Relaxed structures from a DFT study of Re at the coincidence interface of Mo(001) with TiN(001)

They can include metastable forms and reference structures, such as a clean host or a free molecule. Learned potentials proposed many of the starting structures, and made any amorphous part.

A periodic cell (Mo73N36ReTi36), relaxed in r2SCAN with the first 26 atoms held:
146
Lattice="6.3013 6.3013 0 -6.3013 6.3013 0 -0.3913 -0.3913 23.6406" pbc="T T T"
Ti 0.128 2.231 19.224
N -2.032 6.373 19.151
Ti 2.118 4.221 19.257
N -4.114 4.291 19.339
Ti 0.077 6.375 19.267
Ti -2.03 8.482 19.267
Ti 2.101 8.51 19.252
Ti 0.106 10.506 19.252
Ti -2.035 4.213 19.351
N 0.045 4.298 19.352
N 4.235 4.281 19.358
N 2.178 6.338 19.358
Ti -4.191 6.37 19.351
Ti 4.269 6.372 19.354
N 0.043 8.448 19.354
N -4.107 8.45 19.352
N 0.029 0.049 19.465
N -2.054 2.132 19.465
Mo -3.588 4.816 21.495
Mo -0.289 4.812 21.5
Mo 2.977 5.08 21.509
Mo -3.592 8.115 21.5
Mo -0.277 8.128 21.508
Mo -0.518 1.585 21.584
Mo 3.044 7.966 21.555
Mo -0.438 11.449 21.555
Mo 0.068 2.171 0.991
Mo -3.087 5.318 0.978
Mo 0.056 5.321 0.973
Mo 3.195 5.297 0.98
Mo -3.081 8.458 0.975
Mo 0.049 8.453 0.974
Mo 3.192 8.468 0.996
Mo 0.065 11.596 0.996
Mo -1.519 3.743 2.528
Mo 1.635 3.735 2.52
Mo -4.661 6.882 2.528
Mo -1.517 6.886 2.511
Mo 1.626 6.883 2.528
Mo -1.519 10.028 2.527
Mo 1.632 10.034 2.537
Mo 4.782 6.883 2.575
Mo 0.06 2.16 4.118
Mo -3.093 5.309 4.133
Mo 0.057 5.318 4.13
Mo 3.207 5.307 4.135
Mo -3.085 8.46 4.131
Mo 0.056 8.46 4.14
Mo 3.2 8.461 4.139
Mo 0.058 11.602 4.139
Mo -1.522 3.739 5.672
Mo 1.643 3.743 5.668
Mo -4.662 6.877 5.67
Mo -1.52 6.882 5.697
Mo 1.637 6.882 5.7
Mo 4.774 6.873 5.686
Mo -1.52 10.039 5.699
Mo 1.635 10.036 5.702
Mo 0.06 2.159 7.19
Mo -3.087 5.307 7.278
Mo 0.06 5.347 7.29
Mo 3.208 5.308 7.285
Mo -3.056 8.456 7.289
Mo 0.056 8.458 7.261
Mo 3.173 8.46 7.288
Mo 0.064 11.576 7.29
Mo -1.394 3.616 8.741
Mo 1.514 3.608 8.737
Mo 4.912 7.006 8.741
Mo -4.778 6.997 8.758
Mo -1.615 6.786 8.885
Mo 1.725 6.792 8.875
Mo -1.613 10.13 8.87
Mo 1.74 10.137 8.879
Mo 0.058 8.474 9.984
Mo 0.048 2.165 10.549
Mo 0.067 5.67 10.627
Mo -2.728 8.462 10.637
Mo 2.858 8.455 10.62
Mo 0.06 11.243 10.637
Mo -2.204 4.417 10.99
Mo 2.293 4.387 11
Re -4.021 6.234 11.029
Mo 4.138 6.225 11.006
Ti 0.06 8.463 12.545
N 0.06 6.35 12.822
N -2.054 8.464 12.825
N 2.171 8.459 12.835
N 0.055 10.574 12.843
N 0.052 2.16 12.887
Ti 0.056 0.117 12.975
Ti -1.99 2.164 12.974
Ti 2.099 2.164 12.979
Ti -4.206 4.2 12.998
Ti 0.055 4.205 12.978
N -2.049 4.268 13.014
N 2.16 4.264 13.028
N -4.142 6.36 13.025
Ti -1.982 6.424 12.986
Ti 2.101 6.422 13.004
N 4.258 6.361 13.032
Ti -1.983 10.505 13.006
Ti -2.042 4.257 15.044
Ti -4.15 6.364 15.045
N -2.045 6.362 15.036
Ti 0.06 6.388 15.044
Ti -2.016 8.466 15.044
N 0.059 8.464 15.029
N -2.055 2.162 15.086
Ti 0.057 2.164 15.12
N -4.142 4.264 15.065
N 0.055 4.275 15.074
Ti 2.153 4.257 15.066
N 4.258 4.266 15.071
N -6.245 6.352 15.087
N 2.161 6.363 15.068
Ti 4.263 6.367 15.066
N -4.131 8.462 15.074
Ti 2.131 8.465 15.071
Ti 0.058 10.537 15.07
Ti 0.04 0.058 17.245
Ti -2.047 2.145 17.244
N 0.056 2.161 17.19
Ti -4.125 4.28 17.18
N -2.045 4.251 17.206
Ti 0.037 4.283 17.195
N 2.158 4.263 17.185
Ti 4.259 4.288 17.197
N -4.155 6.361 17.203
Ti -2.05 6.355 17.185
N 0.065 6.365 17.18
Ti 2.183 6.364 17.196
N 4.262 6.367 17.226
Ti -4.123 8.443 17.195
N -2.04 8.471 17.18
Ti 0.045 8.45 17.199
N 2.159 8.464 17.182
N 0.059 10.564 17.183
Mo -1.913 6.493 22.948
Mo 1.241 3.344 22.991
Mo -1.909 3.367 23.028
Mo -5.038 6.496 23.027
Mo 1.222 6.497 22.989
Mo -1.907 9.627 22.989
Mo 1.233 9.636 23.001
Mo 4.384 6.487 23.176

A periodic cell (Mo73N36ReTi36), relaxed in r2SCAN with the first 26 atoms held:
146
Lattice="6.3013 6.3013 0 -6.3013 6.3013 0 -0.3913 -0.3913 23.6406" pbc="T T T"
Ti 0.128 2.231 19.224
N -2.032 6.373 19.151
Ti 2.118 4.221 19.257
N -4.114 4.291 19.339
Ti 0.077 6.375 19.267
Ti -2.03 8.482 19.267
Ti 2.101 8.51 19.252
Ti 0.106 10.506 19.252
Ti -2.035 4.213 19.351
N 0.045 4.298 19.352
N 4.235 4.281 19.358
N 2.178 6.338 19.358
Ti -4.191 6.37 19.351
Ti 4.269 6.372 19.354
N 0.043 8.448 19.354
N -4.107 8.45 19.352
N 0.029 0.049 19.465
N -2.054 2.132 19.465
Mo -3.588 4.816 21.495
Mo -0.289 4.812 21.5
Mo 2.977 5.08 21.509
Mo -3.592 8.115 21.5
Mo -0.277 8.128 21.508
Mo -0.518 1.585 21.584
Mo 3.044 7.966 21.555
Mo -0.438 11.449 21.555
Mo 0.067 2.17 0.991
Mo -3.089 5.317 0.979
Mo 0.054 5.32 0.973
Mo 3.193 5.296 0.98
Mo -3.083 8.458 0.975
Mo 0.047 8.452 0.974
Mo 3.19 8.468 0.996
Mo 0.063 11.595 0.996
Mo -1.522 3.742 2.528
Mo 1.632 3.735 2.52
Mo -4.664 6.882 2.528
Mo -1.52 6.884 2.511
Mo 1.623 6.882 2.528
Mo -1.522 10.027 2.528
Mo 1.629 10.033 2.537
Mo 4.779 6.882 2.575
Mo 0.055 2.159 4.118
Mo -3.096 5.309 4.135
Mo 0.054 5.317 4.13
Mo 3.203 5.307 4.133
Mo -3.089 8.459 4.132
Mo 0.053 8.459 4.141
Mo 3.196 8.46 4.139
Mo 0.055 11.601 4.139
Mo -1.529 3.74 5.671
Mo 1.636 3.74 5.67
Mo -4.667 6.875 5.669
Mo -1.524 6.881 5.698
Mo 1.632 6.88 5.699
Mo 4.769 6.873 5.687
Mo -1.525 10.037 5.7
Mo 1.631 10.036 5.702
Mo 0.054 2.158 7.19
Mo -3.094 5.31 7.288
Mo 0.054 5.346 7.29
Mo 3.201 5.302 7.275
Mo -3.059 8.459 7.289
Mo 0.052 8.457 7.261
Mo 3.17 8.454 7.288
Mo 0.05 11.575 7.29
Mo -1.398 3.608 8.736
Mo 1.51 3.613 8.742
Mo -4.797 7.005 8.735
Mo 4.893 6.996 8.764
Mo -1.61 6.796 8.879
Mo 1.73 6.78 8.88
Mo -1.624 10.134 8.883
Mo 1.728 10.131 8.867
Mo 0.069 8.471 9.985
Mo 0.065 2.164 10.55
Mo 0.057 5.669 10.627
Mo -2.746 8.46 10.619
Mo 2.838 8.457 10.639
Mo 0.054 11.243 10.638
Mo -2.18 4.38 10.998
Mo 2.317 4.423 10.993
Mo -4.024 6.223 10.998
Re 4.135 6.238 11.037
Ti 0.06 8.463 12.546
N 0.058 6.35 12.822
N -2.055 8.461 12.819
N 2.171 8.461 12.842
N 0.057 10.574 12.842
N 0.057 2.159 12.887
Ti 0.057 0.117 12.976
Ti -1.986 2.16 12.977
Ti 2.103 2.167 12.978
Ti -4.203 4.2 13.007
Ti 0.064 4.205 12.977
N -2.044 4.263 13.019
N 2.165 4.268 13.023
N -4.142 6.36 13.019
Ti -1.982 6.422 12.99
Ti 2.101 6.424 13
N 4.258 6.36 13.039
Ti -1.981 10.504 12.998
Ti -2.039 4.256 15.047
Ti -4.148 6.364 15.046
N -2.044 6.361 15.037
Ti 0.06 6.388 15.044
Ti -2.015 8.465 15.044
N 0.06 8.464 15.029
N -2.053 2.162 15.087
Ti 0.06 2.163 15.12
N -4.14 4.264 15.07
N 0.058 4.275 15.074
Ti 2.156 4.258 15.064
N 4.261 4.265 15.066
N -6.242 6.352 15.087
N 2.162 6.364 15.067
Ti 4.265 6.367 15.065
N -4.129 8.461 15.073
Ti 2.132 8.464 15.07
Ti 0.058 10.536 15.07
Ti 0.042 0.057 17.245
Ti -2.046 2.144 17.245
N 0.057 2.161 17.19
Ti -4.125 4.28 17.179
N -2.044 4.25 17.206
Ti 0.039 4.283 17.195
N 2.16 4.263 17.184
Ti 4.26 4.288 17.199
N -4.155 6.361 17.207
Ti -2.049 6.356 17.184
N 0.066 6.365 17.18
Ti 2.184 6.363 17.198
N 4.263 6.367 17.223
Ti -4.122 8.443 17.195
N -2.039 8.471 17.179
Ti 0.046 8.45 17.198
N 2.159 8.464 17.183
N 0.059 10.564 17.183
Mo -1.914 6.492 22.948
Mo 1.24 3.344 22.991
Mo -1.91 3.367 23.027
Mo -5.039 6.495 23.027
Mo 1.221 6.497 22.989
Mo -1.908 9.628 22.989
Mo 1.231 9.636 23
Mo 4.383 6.487 23.177

A periodic cell (Mo73N36ReTi36), relaxed in r2SCAN with the first 26 atoms held:
146
Lattice="6.3013 6.3013 0 -6.3013 6.3013 0 -0.3913 -0.3913 23.6406" pbc="T T T"
Ti 0.128 2.231 19.224
N -2.032 6.373 19.151
Ti 2.118 4.221 19.257
N -4.114 4.291 19.339
Ti 0.077 6.375 19.267
Ti -2.03 8.482 19.267
Ti 2.101 8.51 19.252
Ti 0.106 10.506 19.252
Ti -2.035 4.213 19.351
N 0.045 4.298 19.352
N 4.235 4.281 19.358
N 2.178 6.338 19.358
Ti -4.191 6.37 19.351
Ti 4.269 6.372 19.354
N 0.043 8.448 19.354
N -4.107 8.45 19.352
N 0.029 0.049 19.465
N -2.054 2.132 19.465
Mo -3.588 4.816 21.495
Mo -0.289 4.812 21.5
Mo 2.977 5.08 21.509
Mo -3.592 8.115 21.5
Mo -0.277 8.128 21.508
Mo -0.518 1.585 21.584
Mo 3.044 7.966 21.555
Mo -0.438 11.449 21.555
Mo 0.068 2.172 0.99
Mo -3.088 5.319 0.979
Mo 0.055 5.322 0.974
Mo 3.194 5.298 0.98
Mo -3.082 8.46 0.977
Mo 0.048 8.453 0.975
Mo 3.191 8.47 0.997
Mo 0.064 11.597 0.997
Mo -1.52 3.745 2.53
Mo 1.634 3.737 2.523
Mo -4.662 6.884 2.53
Mo -1.518 6.887 2.512
Mo 1.625 6.884 2.529
Mo -1.52 10.03 2.529
Mo 1.631 10.035 2.538
Mo 4.781 6.885 2.579
Mo 0.058 2.163 4.117
Mo -3.094 5.311 4.135
Mo 0.056 5.321 4.131
Mo 3.205 5.309 4.135
Mo -3.086 8.461 4.133
Mo 0.055 8.461 4.143
Mo 3.197 8.462 4.141
Mo 0.057 11.603 4.141
Mo -1.528 3.745 5.675
Mo 1.642 3.747 5.674
Mo -4.662 6.877 5.674
Mo -1.522 6.884 5.698
Mo 1.636 6.883 5.7
Mo 4.77 6.874 5.692
Mo -1.522 10.041 5.7
Mo 1.633 10.039 5.703
Mo 0.058 2.162 7.168
Mo -3.092 5.312 7.284
Mo 0.057 5.346 7.292
Mo 3.207 5.309 7.281
Mo -3.06 8.463 7.292
Mo 0.054 8.46 7.265
Mo 3.174 8.462 7.291
Mo 0.057 11.58 7.293
Mo -1.374 3.596 8.755
Mo 1.49 3.595 8.758
Mo -4.809 7.028 8.753
Mo 4.925 7.03 8.761
Mo -1.618 6.788 8.878
Mo 1.734 6.784 8.873
Mo -1.621 10.138 8.876
Mo 1.737 10.14 8.872
Mo 0.063 8.467 9.981
Re 0.058 2.154 10.556
Mo 0.062 5.695 10.636
Mo -2.723 8.466 10.627
Mo 2.834 8.461 10.63
Mo 0.058 11.24 10.628
Mo -2.176 4.392 10.998
Mo 2.29 4.398 11.001
Mo -4.013 6.226 10.998
Mo 4.126 6.229 11.006
Ti 0.06 8.463 12.531
N 0.059 6.353 12.825
N -2.052 8.463 12.821
N 2.169 8.46 12.838
N 0.056 10.573 12.838
N 0.055 2.158 12.854
Ti 0.057 0.114 12.974
Ti -1.989 2.161 12.975
Ti 2.103 2.163 12.978
Ti -4.202 4.202 13.004
Ti 0.06 4.204 12.978
N -2.044 4.263 13.017
N 2.16 4.263 13.026
N -4.143 6.361 13.017
Ti -1.984 6.421 12.992
Ti 2.104 6.42 13.006
N 4.259 6.361 13.03
Ti -1.984 10.507 13.004
Ti -2.038 4.254 15.046
Ti -4.15 6.365 15.046
N -2.045 6.36 15.038
Ti 0.06 6.388 15.042
Ti -2.015 8.466 15.042
N 0.06 8.464 15.032
N -2.053 2.161 15.085
Ti 0.058 2.162 15.121
N -4.14 4.264 15.067
N 0.057 4.274 15.073
Ti 2.153 4.255 15.064
N 4.259 4.266 15.068
N -6.243 6.352 15.086
N 2.162 6.362 15.069
Ti 4.266 6.367 15.065
N -4.131 8.46 15.072
Ti 2.132 8.464 15.069
Ti 0.058 10.536 15.068
Ti 0.041 0.056 17.243
Ti -2.047 2.144 17.243
N 0.056 2.16 17.187
Ti -4.126 4.279 17.177
N -2.044 4.25 17.206
Ti 0.039 4.283 17.194
N 2.159 4.263 17.184
Ti 4.26 4.288 17.196
N -4.155 6.361 17.206
Ti -2.049 6.356 17.183
N 0.065 6.365 17.18
Ti 2.183 6.364 17.195
N 4.262 6.366 17.226
Ti -4.123 8.443 17.193
N -2.04 8.471 17.179
Ti 0.046 8.45 17.199
N 2.159 8.464 17.183
N 0.059 10.563 17.182
Mo -1.913 6.493 22.948
Mo 1.241 3.345 22.992
Mo -1.91 3.368 23.029
Mo -5.038 6.497 23.028
Mo 1.222 6.498 22.99
Mo -1.907 9.629 22.99
Mo 1.232 9.637 23.001
Mo 4.384 6.488 23.179
